Relaxed crystal structures

Sr15Ni16CrO48 (P1), relaxed in r2SCAN+U:
{"group": "P1", "cell": {"a": 11.079, "b": 10.707, "c": 10.857, "alpha": 58.7, "beta": 61.06, "gamma": 75.24}, "sites": [["Cr", "1a", 0.367, 0.2021, 1.0421], ["Sr", "1a", 0.1324, 0.3259, 0.7747], ["Sr", "1a", 0.3778, 0.1677, 0.4795], ["Sr", "1a", 0.1121, 0.3395, 0.2849], ["Sr", "1a", 0.3748, 0.6673, 0.9805], ["Sr", "1a", 0.1283, 0.8341, 0.7683], ["Sr", "1a", 0.3789, 0.6637, 0.4803], ["Sr", "1a", 0.1221, 0.8432, 0.2606], ["Sr", "1a", 0.8748, 0.1623, 0.7345], ["Sr", "1a", 0.6221, 0.3269, 0.5297], ["Sr", "1a", 0.8723, 0.1593, 0.2312], ["Sr", "1a", 0.6401, 0.3389, 0.0168], ["Sr", "1a", 0.8797, 0.6667, 0.728], ["Sr", "1a", 0.6281, 0.8355, 0.5191], ["Sr", "1a", 0.875, 0.6706, 0.2292], ["Sr", "1a", 0.6143, 0.8451, 0.0174], ["Ni", "1a", -0.0473, -0.0029, 0.024], ["Ni", "1a", 0.2038, -0.003, 0.8938], ["Ni", "1a", -0.0497, 0.0009, 0.5256], ["Ni", "1a", 0.1975, 0.0102, 0.3914], ["Ni", "1a", 0.0536, 0.4899, -0.018], ["Ni", "1a", 0.3036, 0.4915, 0.8536], ["Ni", "1a", 0.0511, 0.5024, 0.4781], ["Ni", "1a", 0.3012, 0.5027, 0.3504], ["Ni", "1a", 0.4529, -0.0018, 0.7719], ["Ni", "1a", 0.7023, -0.0031, 0.6505], ["Ni", "1a", 0.4478, 0.0128, 0.2638], ["Ni", "1a", 0.7015, 0.0006, 0.1489], ["Ni", "1a", 0.5526, 0.4948, 0.727], ["Ni", "1a", 0.8015, 0.5018, 0.6018], ["Ni", "1a", 0.5519, 0.503, 0.2249], ["Ni", "1a", 0.8024, 0.499, 0.1021], ["O", "1a", 0.3268, 0.1511, 0.7515], ["O", "1a", 0.1959, 0.325, -0.0035], ["O", "1a", 0.0668, 0.0884, 0.3111], ["O", "1a", 0.429, 0.4238, 0.4387], ["O", "1a", 0.4293, 0.4208, 0.7122], ["O", "1a", 0.0789, 0.0737, 0.0321], ["O", "1a", 0.3189, 0.1738, 0.2506], ["O", "1a", 0.1788, 0.3473, 0.4899], ["O", "1a", 0.0751, 0.0767, 0.8065], ["O", "1a", 0.4287, 0.4023, 0.9468], ["O", "1a", 0.4282, 0.4278, 0.2105], ["O", "1a", 0.0758, 0.0754, 0.5394], ["O", "1a", 0.4265, 0.6485, 0.7163], ["O", "1a", 0.0776, 0.8418, 0.0352], ["O", "1a", 0.1749, 0.5817, 0.262], ["O", "1a", 0.325, 0.925, 0.478], ["O", "1a", 0.3279, 0.9209, 0.7564], ["O", "1a", 0.1809, 0.565, -0.0075], ["O", "1a", 0.4269, 0.6577, 0.2109], ["O", "1a", 0.0816, 0.8506, 0.5289], ["O", "1a", 0.1789, 0.5666, 0.7666], ["O", "1a", 0.3275, 0.9142, 0.9846], ["O", "1a", 0.319, 0.9654, 0.227], ["O", "1a", 0.1789, 0.578, 0.4881], ["O", "1a", 0.824, 0.1531, 0.515], ["O", "1a", 0.6823, 0.3454, 0.7361], ["O", "1a", 0.5401, 0.116, 0.0452], ["O", "1a", 0.9279, 0.4176, 0.1931], ["O", "1a", 0.9258, 0.4278, 0.4644], ["O", "1a", 0.5772, 0.0732, 0.7849], ["O", "1a", 0.8277, 0.1539, 1.0109], ["O", "1a", 0.6778, 0.3469, 0.2402], ["O", "1a", 0.5785, 0.077, 0.5569], ["O", "1a", 0.9275, 0.4226, 0.692], ["O", "1a", 0.9281, 0.4177, 0.9674], ["O", "1a", 0.5719, 0.0791, 0.2845], ["O", "1a", 0.9272, 0.6564, 0.4638], ["O", "1a", 0.5772, 0.8422, 0.7885], ["O", "1a", 0.6794, 0.5809, 0.0095], ["O", "1a", 0.8399, 0.9137, 0.2432], ["O", "1a", 0.8278, 0.9224, 0.5123], ["O", "1a", 0.6761, 0.5737, 0.7415], ["O", "1a", 0.9362, 0.6472, 0.9594], ["O", "1a", 0.5646, 0.8567, 0.274], ["O", "1a", 0.6731, 0.5807, 0.5135], ["O", "1a", 0.8277, 0.9172, 0.7419], ["O", "1a", 0.8226, 0.9236, 1.0122], ["O", "1a", 0.6797, 0.5773, 0.2369]]}

Sr15Ni16MoO48 (P1), relaxed in r2SCAN+U:
{"group": "P1", "cell": {"a": 11.117, "b": 10.685, "c": 10.835, "alpha": 59.13, "beta": 60.68, "gamma": 75.6}, "sites": [["Mo", "1a", 0.3811, 0.1934, 1.0217], ["Sr", "1a", 0.1265, 0.3293, 0.7739], ["Sr", "1a", 0.3733, 0.1667, 0.4822], ["Sr", "1a", 0.1115, 0.3372, 0.2802], ["Sr", "1a", 0.3762, 0.6692, 0.9786], ["Sr", "1a", 0.1225, 0.8354, 0.771], ["Sr", "1a", 0.3736, 0.6652, 0.4792], ["Sr", "1a", 0.1348, 0.844, 0.2591], ["Sr", "1a", 0.8774, 0.1602, 0.7284], ["Sr", "1a", 0.6203, 0.3277, 0.5278], ["Sr", "1a", 0.876, 0.1622, 0.2341], ["Sr", "1a", 0.6366, 0.3374, 0.0206], ["Sr", "1a", 0.875, 0.6704, 0.7285], ["Sr", "1a", 0.6238, 0.8353, 0.5208], ["Sr", "1a", 0.8724, 0.6669, 0.2311], ["Sr", "1a", 0.632, 0.8418, 0.0063], ["Ni", "1a", 0.0484, -0.0012, -0.0227], ["Ni", "1a", 0.2975, 0.0003, 0.8502], ["Ni", "1a", 0.0476, -0.0009, 0.4777], ["Ni", "1a", 0.3009, 0.0061, 0.342], ["Ni", "1a", -0.0501, 0.5007, 0.0268], ["Ni", "1a", 0.1988, 0.4962, 0.9013], ["Ni", "1a", -0.0507, 0.4994, 0.5272], ["Ni", "1a", 0.1995, 0.502, 0.3996], ["Ni", "1a", 0.5462, -0.001, 0.7234], ["Ni", "1a", 0.7968, -0.0024, 0.6026], ["Ni", "1a", 0.552, 0.0047, 0.2174], ["Ni", "1a", 0.7999, 0.0005, 0.1008], ["Ni", "1a", 0.4488, 0.4954, 0.7762], ["Ni", "1a", 0.6986, 0.4933, 0.6557], ["Ni", "1a", 0.4501, 0.5016, 0.2743], ["Ni", "1a", 0.7002, 0.501, 0.1524], ["O", "1a", 0.4235, 0.1533, 0.7055], ["O", "1a", 0.0703, 0.3452, 0.041], ["O", "1a", 0.2023, 0.1006, 0.2214], ["O", "1a", 0.3229, 0.4234, 0.4898], ["O", "1a", 0.3222, 0.4211, 0.7632], ["O", "1a", 0.1745, 0.0766, -0.0134], ["O", "1a", 0.43, 0.1665, 0.1942], ["O", "1a", 0.0731, 0.3466, 0.5406], ["O", "1a", 0.172, 0.0777, 0.7608], ["O", "1a", 0.3234, 0.4044, 0.9947], ["O", "1a", 0.3228, 0.4263, 0.2612], ["O", "1a", 0.1789, 0.079, 0.4814], ["O", "1a", 0.3241, 0.6499, 0.7654], ["O", "1a", 0.1738, 0.8445, -0.0093], ["O", "1a", 0.0718, 0.5798, 0.3124], ["O", "1a", 0.4259, 0.9244, 0.4312], ["O", "1a", 0.4219, 0.9222, 0.7105], ["O", "1a", 0.0758, 0.5739, 0.0406], ["O", "1a", 0.324, 0.6563, 0.2609], ["O", "1a", 0.1824, 0.8513, 0.4737], ["O", "1a", 0.0758, 0.5799, 0.811], ["O", "1a", 0.4232, 0.9187, 0.9376], ["O", "1a", 0.4297, 0.9463, 0.1852], ["O", "1a", 0.0728, 0.5772, 0.5394], ["O", "1a", 0.9225, 0.1534, 0.464], ["O", "1a", 0.5611, 0.3321, 0.803], ["O", "1a", 0.6809, 0.083, 0.005], ["O", "1a", 0.8242, 0.4219, 0.2427], ["O", "1a", 0.8233, 0.42, 0.5164], ["O", "1a", 0.6716, 0.0758, 0.7361], ["O", "1a", 0.9254, 0.1538, 0.9629], ["O", "1a", 0.5724, 0.3464, 0.291], ["O", "1a", 0.674, 0.0771, 0.5075], ["O", "1a", 0.8232, 0.4189, 0.7432], ["O", "1a", 0.825, 0.4259, 1.0139], ["O", "1a", 0.6741, 0.0763, 0.2386], ["O", "1a", 0.8172, 0.6491, 0.5179], ["O", "1a", 0.6714, 0.8432, 0.7387], ["O", "1a", 0.5761, 0.5798, 0.0603], ["O", "1a", 0.9236, 0.9202, 0.1931], ["O", "1a", 0.9253, 0.9216, 0.4628], ["O", "1a", 0.571, 0.5679, 0.7947], ["O", "1a", 0.824, 0.6546, 1.0152], ["O", "1a", 0.6716, 0.8482, 0.2375], ["O", "1a", 0.5729, 0.572, 0.5652], ["O", "1a", 0.9083, 0.9146, 0.7103], ["O", "1a", 0.9236, 0.9221, 0.965], ["O", "1a", 0.5729, 0.577, 0.29]]}

Sr16AgNi15O48 (P1), relaxed in r2SCAN+U:
{"group": "P1", "cell": {"a": 11.15, "b": 10.688, "c": 10.829, "alpha": 59.7, "beta": 60.99, "gamma": 75.77}, "sites": [["Sr", "1a", 0.375, 0.1667, 0.9792], ["Sr", "1a", 0.1355, 0.3394, 0.7618], ["Sr", "1a", 0.3686, 0.1654, 0.4854], ["Sr", "1a", 0.1277, 0.3366, 0.2672], ["Sr", "1a", 0.3783, 0.6674, 0.9779], ["Sr", "1a", 0.1311, 0.8337, 0.7659], ["Sr", "1a", 0.3781, 0.6669, 0.4779], ["Sr", "1a", 0.1314, 0.8341, 0.2679], ["Sr", "1a", 0.8779, 0.1702, 0.7227], ["Sr", "1a", 0.6262, 0.3343, 0.52], ["Sr", "1a", 0.8719, 0.1666, 0.2343], ["Sr", "1a", 0.6224, 0.3366, 0.0215], ["Sr", "1a", 0.8771, 0.6677, 0.7282], ["Sr", "1a", 0.6173, 0.8363, 0.5288], ["Sr", "1a", 0.8737, 0.6663, 0.232], ["Sr", "1a", 0.6217, 0.8366, 0.0198], ["Ag", "1a", 0.9569, 1.0035, 1.0186], ["Ni", "1a", 0.2174, 0.0029, 0.8871], ["Ni", "1a", -0.0457, 0.0012, 0.5225], ["Ni", "1a", 0.2011, 0.0015, 0.3981], ["Ni", "1a", 0.0513, 0.501, -0.0258], ["Ni", "1a", 0.3012, 0.5007, 0.8494], ["Ni", "1a", 0.0514, 0.5028, 0.4728], ["Ni", "1a", 0.3013, 0.5029, 0.3477], ["Ni", "1a", 0.4623, 0.0012, 0.7704], ["Ni", "1a", 0.7079, 0.0014, 0.6475], ["Ni", "1a", 0.4479, 0.0024, 0.2752], ["Ni", "1a", 0.6941, 0.0002, 0.1566], ["Ni", "1a", 0.5511, 0.5004, 0.7246], ["Ni", "1a", 0.8012, 0.5021, 0.5991], ["Ni", "1a", 0.5511, 0.5015, 0.2246], ["Ni", "1a", 0.8014, 0.5018, 0.0989], ["O", "1a", 0.338, 0.1559, 0.754], ["O", "1a", 0.1783, 0.3476, -0.0127], ["O", "1a", 0.0756, 0.0775, 0.3088], ["O", "1a", 0.4267, 0.4252, 0.4379], ["O", "1a", 0.4275, 0.4234, 0.7112], ["O", "1a", 0.0964, 0.0854, 0.0239], ["O", "1a", 0.3225, 0.156, 0.2604], ["O", "1a", 0.1784, 0.3504, 0.4844], ["O", "1a", 0.1114, 0.087, 0.7728], ["O", "1a", 0.4272, 0.424, 0.9378], ["O", "1a", 0.4273, 0.4254, 0.2109], ["O", "1a", 0.0767, 0.0795, 0.5346], ["O", "1a", 0.427, 0.6537, 0.7099], ["O", "1a", 0.094, 0.8427, 0.0277], ["O", "1a", 0.1779, 0.58, 0.2576], ["O", "1a", 0.3233, 0.9247, 0.4894], ["O", "1a", 0.3404, 0.9223, 0.7554], ["O", "1a", 0.1785, 0.5778, -0.0146], ["O", "1a", 0.4283, 0.6557, 0.2089], ["O", "1a", 0.0764, 0.8471, 0.5381], ["O", "1a", 0.1779, 0.5775, 0.7591], ["O", "1a", 0.3361, 0.9239, 0.9848], ["O", "1a", 0.3241, 0.9242, 0.262], ["O", "1a", 0.1779, 0.58, 0.4843], ["O", "1a", 0.8288, 0.1561, 0.5086], ["O", "1a", 0.679, 0.3478, 0.7371], ["O", "1a", 0.5709, 0.0788, 0.0631], ["O", "1a", 0.9278, 0.425, 0.1873], ["O", "1a", 0.9276, 0.4256, 0.4603], ["O", "1a", 0.5829, 0.0795, 0.785], ["O", "1a", 0.8136, 0.1596, 1.0174], ["O", "1a", 0.6782, 0.3482, 0.2377], ["O", "1a", 0.5832, 0.0787, 0.5573], ["O", "1a", 0.9293, 0.4252, 0.6862], ["O", "1a", 0.9282, 0.4241, 0.9611], ["O", "1a", 0.5687, 0.0792, 0.2907], ["O", "1a", 0.9282, 0.6561, 0.4581], ["O", "1a", 0.5829, 0.8466, 0.7882], ["O", "1a", 0.6772, 0.5781, 0.01], ["O", "1a", 0.8042, 0.9186, 0.2631], ["O", "1a", 0.8285, 0.9234, 0.5124], ["O", "1a", 0.6769, 0.5778, 0.7366], ["O", "1a", 0.9287, 0.6551, 0.9589], ["O", "1a", 0.5696, 0.8482, 0.2921], ["O", "1a", 0.6768, 0.5772, 0.5105], ["O", "1a", 0.8308, 0.9253, 0.7377], ["O", "1a", 0.8135, 0.9203, 1.0191], ["O", "1a", 0.6775, 0.5784, 0.2363]]}

Sr16Ni15MnO48 (Cm), relaxed in r2SCAN+U:
{"group": "Cm", "cell": {"a": 18.468, "b": 10.818, "c": 13.369, "beta": 133.68}, "sites": [["Sr", "2a", 0, 0, 0], ["Sr", "2a", 0.0389, 0, 0.7486], ["Sr", "2a", 0.2477, 0, 0.499], ["Sr", "2a", 0.2896, 0, 0.2509], ["Sr", "2a", 0.4983, 0, 0.9996], ["Sr", "2a", 0.5389, 0, 0.7491], ["Sr", "2a", 0.7487, 0, 0.5003], ["Sr", "2a", 0.7896, 0, 0.2515], ["Sr", "4b", 0.0391, 0.2505, 0.2487], ["Sr", "4b", 0.2464, 0.2477, 0.9973], ["Sr", "4b", 0.288, 0.25, 0.7475], ["Sr", "4b", 0.4968, 0.2503, 0.4958], ["Ni", "2a", 0.1199, 0, 0.5769], ["Ni", "2a", 0.2447, 0, 0.8264], ["Ni", "2a", 0.3694, 0, 0.076], ["Ni", "2a", 0.4943, 0, 0.3255], ["Ni", "2a", 0.6189, 0, 0.5751], ["Ni", "2a", 0.7437, 0, 0.8246], ["Ni", "2a", 0.9952, 0, 0.3273], ["Ni", "4b", 0.0421, 0.25, 0.9214], ["Ni", "4b", 0.1672, 0.2501, 0.1715], ["Ni", "4b", 0.2921, 0.2501, 0.4215], ["Ni", "4b", 0.4172, 0.2501, 0.6714], ["Mn", "2a", 0.8695, 0, 0.0765], ["O", "2a", 0.01, 0, 0.2009], ["O", "2a", 0.229, 0, 0.9493], ["O", "2a", 0.2583, 0, 0.6998], ["O", "2a", 0.4788, 0, 0.4485], ["O", "2a", 0.5079, 0, 0.1989], ["O", "2a", 0.7272, 0, 0.9472], ["O", "2a", 0.7574, 0, 0.6982], ["O", "2a", 0.9797, 0, 0.4502], ["O", "4b", 0.0287, 0.25, 0.0484], ["O", "4b", 0.0574, 0.2499, 0.7982], ["O", "4b", 0.0954, 0.1137, 0.4508], ["O", "4b", 0.0946, 0.3863, 0.4491], ["O", "4b", 0.1421, 0.3863, 0.6985], ["O", "4b", 0.1429, 0.1138, 0.7002], ["O", "4b", 0.1439, 0.1362, 0.0479], ["O", "4b", 0.1439, 0.3637, 0.0479], ["O", "4b", 0.1919, 0.1365, 0.2979], ["O", "4b", 0.1917, 0.3639, 0.2977], ["O", "4b", 0.2786, 0.2502, 0.5482], ["O", "4b", 0.3074, 0.25, 0.2983], ["O", "4b", 0.3441, 0.3851, 0.9476], ["O", "4b", 0.3448, 0.1137, 0.9499], ["O", "4b", 0.3927, 0.1136, 0.1996], ["O", "4b", 0.3934, 0.3846, 0.202], ["O", "4b", 0.3936, 0.1364, 0.5475], ["O", "4b", 0.3938, 0.3638, 0.5476], ["O", "4b", 0.4418, 0.1365, 0.7977], ["O", "4b", 0.4419, 0.3638, 0.7977]]}

Sr15Ni16VO48 (P1), relaxed in r2SCAN+U:
{"group": "P1", "cell": {"a": 11.102, "b": 10.758, "c": 10.85, "alpha": 58.68, "beta": 61.28, "gamma": 75.08}, "sites": [["V", "1a", 0.3759, 0.2384, 1.0055], ["Sr", "1a", 0.1324, 0.3253, 0.7716], ["Sr", "1a", 0.3818, 0.1678, 0.4735], ["Sr", "1a", 0.1163, 0.338, 0.2835], ["Sr", "1a", 0.3741, 0.6688, 0.9821], ["Sr", "1a", 0.1233, 0.8383, 0.7708], ["Sr", "1a", 0.3728, 0.6749, 0.4734], ["Sr", "1a", 0.1227, 0.8414, 0.2596], ["Sr", "1a", 0.8773, 0.1646, 0.7298], ["Sr", "1a", 0.625, 0.3294, 0.5302], ["Sr", "1a", 0.8733, 0.1578, 0.2324], ["Sr", "1a", 0.6491, 0.3489, 0.0092], ["Sr", "1a", 0.8812, 0.6663, 0.7245], ["Sr", "1a", 0.6315, 0.8278, 0.5174], ["Sr", "1a", 0.8759, 0.67, 0.2294], ["Sr", "1a", 0.6168, 0.8419, 0.0134], ["Ni", "1a", -0.0485, -0.0014, 0.0233], ["Ni", "1a", 0.2029, -0.0026, 0.8934], ["Ni", "1a", -0.0519, -0.0029, 0.5286], ["Ni", "1a", 0.1944, 0.0009, 0.3982], ["Ni", "1a", 0.0524, 0.4934, -0.0205], ["Ni", "1a", 0.3012, 0.4931, 0.861], ["Ni", "1a", 0.0539, 0.5013, 0.4761], ["Ni", "1a", 0.3035, 0.5022, 0.3513], ["Ni", "1a", 0.4519, -0.0023, 0.7694], ["Ni", "1a", 0.7009, -0.0046, 0.6477], ["Ni", "1a", 0.4399, 0.0118, 0.2581], ["Ni", "1a", 0.7005, 0.0035, 0.145], ["Ni", "1a", 0.5558, 0.4929, 0.7299], ["Ni", "1a", 0.8047, 0.5029, 0.5977], ["Ni", "1a", 0.5533, 0.5035, 0.2264], ["Ni", "1a", 0.8029, 0.5002, 0.101], ["O", "1a", 0.3252, 0.1499, 0.7481], ["O", "1a", 0.1919, 0.3252, 0.0131], ["O", "1a", 0.0656, 0.071, 0.3164], ["O", "1a", 0.432, 0.4291, 0.4407], ["O", "1a", 0.4228, 0.3738, 0.7709], ["O", "1a", 0.078, 0.0757, 0.0304], ["O", "1a", 0.3088, 0.164, 0.2431], ["O", "1a", 0.183, 0.3469, 0.4911], ["O", "1a", 0.0731, 0.0754, 0.8072], ["O", "1a", 0.413, 0.41, 0.9779], ["O", "1a", 0.4308, 0.4249, 0.2158], ["O", "1a", 0.073, 0.0797, 0.5348], ["O", "1a", 0.4254, 0.6419, 0.7114], ["O", "1a", 0.0766, 0.8437, 0.037], ["O", "1a", 0.1788, 0.577, 0.2606], ["O", "1a", 0.3321, 0.9354, 0.4737], ["O", "1a", 0.3252, 0.9188, 0.7586], ["O", "1a", 0.1766, 0.5788, -0.017], ["O", "1a", 0.4281, 0.657, 0.2087], ["O", "1a", 0.0773, 0.8445, 0.547], ["O", "1a", 0.183, 0.5578, 0.7665], ["O", "1a", 0.328, 0.9174, 0.9826], ["O", "1a", 0.3119, 0.9194, 0.2693], ["O", "1a", 0.1793, 0.5797, 0.4856], ["O", "1a", 0.8225, 0.1506, 0.5093], ["O", "1a", 0.687, 0.3465, 0.7427], ["O", "1a", 0.5105, 0.1172, 0.0293], ["O", "1a", 0.9301, 0.4247, 0.1897], ["O", "1a", 0.9299, 0.4227, 0.4657], ["O", "1a", 0.5778, 0.0738, 0.778], ["O", "1a", 0.826, 0.1549, 1.007], ["O", "1a", 0.6806, 0.3483, 0.2425], ["O", "1a", 0.5771, 0.0721, 0.5538], ["O", "1a", 0.9324, 0.4262, 0.689], ["O", "1a", 0.9286, 0.4151, 0.9696], ["O", "1a", 0.5662, 0.0967, 0.2581], ["O", "1a", 0.9309, 0.6554, 0.4561], ["O", "1a", 0.5759, 0.8417, 0.7882], ["O", "1a", 0.6786, 0.5789, 0.0099], ["O", "1a", 0.8363, 0.9191, 0.2418], ["O", "1a", 0.8279, 0.9164, 0.515], ["O", "1a", 0.6836, 0.5836, 0.7297], ["O", "1a", 0.9354, 0.6483, 0.9527], ["O", "1a", 0.5655, 0.8624, 0.2672], ["O", "1a", 0.6841, 0.5764, 0.5002], ["O", "1a", 0.8242, 0.9203, 0.7424], ["O", "1a", 0.8229, 0.9236, 1.0118], ["O", "1a", 0.682, 0.5816, 0.2314]]}

Sr16CuNi15O48 (P-1), relaxed in r2SCAN+U:
{"group": "P-1", "cell": {"a": 10.392, "b": 10.761, "c": 10.812, "alpha": 119.73, "beta": 98.66, "gamma": 104.81}, "sites": [["Sr", "2i", 0.1287, 0.3976, 0.7312], ["Sr", "2i", 0.1302, 0.8971, 0.2314], ["Sr", "2i", 0.1309, 0.3996, 0.2332], ["Sr", "2i", 0.1319, 0.8984, 0.7333], ["Sr", "2i", 0.3722, 0.3528, 0.0193], ["Sr", "2i", 0.3722, 0.8516, 0.0191], ["Sr", "2i", 0.3716, 0.8521, 0.5189], ["Sr", "2i", 0.3732, 0.3531, 0.5205], ["Cu", "1a", 0, 0, 0], ["Ni", "1b", 0, 0, 0.5], ["Ni", "1c", 0, 0.5, 0], ["Ni", "1g", 0, 0.5, 0.5], ["Ni", "2i", 0.2495, 0.6238, 0.6244], ["Ni", "2i", 0.25, 0.1247, 0.6251], ["Ni", "2i", 0.25, 0.6243, 0.1251], ["Ni", "2i", 0.252, 0.1234, 0.1246], ["Ni", "2i", 0.499, 0.7483, 0.7486], ["Ni", "2i", 0.5, 0.25, 0.75], ["O", "2i", 0.1022, 0.125, 0.2029], ["O", "2i", 0.1022, 0.1277, 0.7046], ["O", "2i", 0.102, 0.6269, 0.7043], ["O", "2i", 0.1024, 0.6276, 0.2047], ["O", "2i", 0.1364, 0.644, 0.4908], ["O", "2i", 0.1366, 0.1442, 0.4909], ["O", "2i", 0.1366, 0.4141, 0.4907], ["O", "2i", 0.137, 0.4146, 0.9919], ["O", "2i", 0.1366, 0.6432, 0.9907], ["O", "2i", 0.1373, 0.9151, 0.4919], ["O", "2i", 0.1396, 0.1442, 0.9905], ["O", "2i", 0.1503, 0.9124, 0.993], ["O", "2i", 0.3619, 0.8332, 0.7574], ["O", "2i", 0.3623, 0.8341, 0.2583], ["O", "2i", 0.3625, 0.3344, 0.7585], ["O", "2i", 0.3628, 0.3352, 0.2593], ["O", "2i", 0.3633, 0.6041, 0.7583], ["O", "2i", 0.3642, 0.1057, 0.7596], ["O", "2i", 0.3644, 0.6057, 0.2599], ["O", "2i", 0.3662, 0.1074, 0.2613], ["O", "2i", 0.3966, 0.6205, 0.5442], ["O", "2i", 0.3976, 0.1216, 0.5454], ["O", "2i", 0.3976, 0.6213, 0.0455], ["O", "2i", 0.3994, 0.1237, 0.047]]}
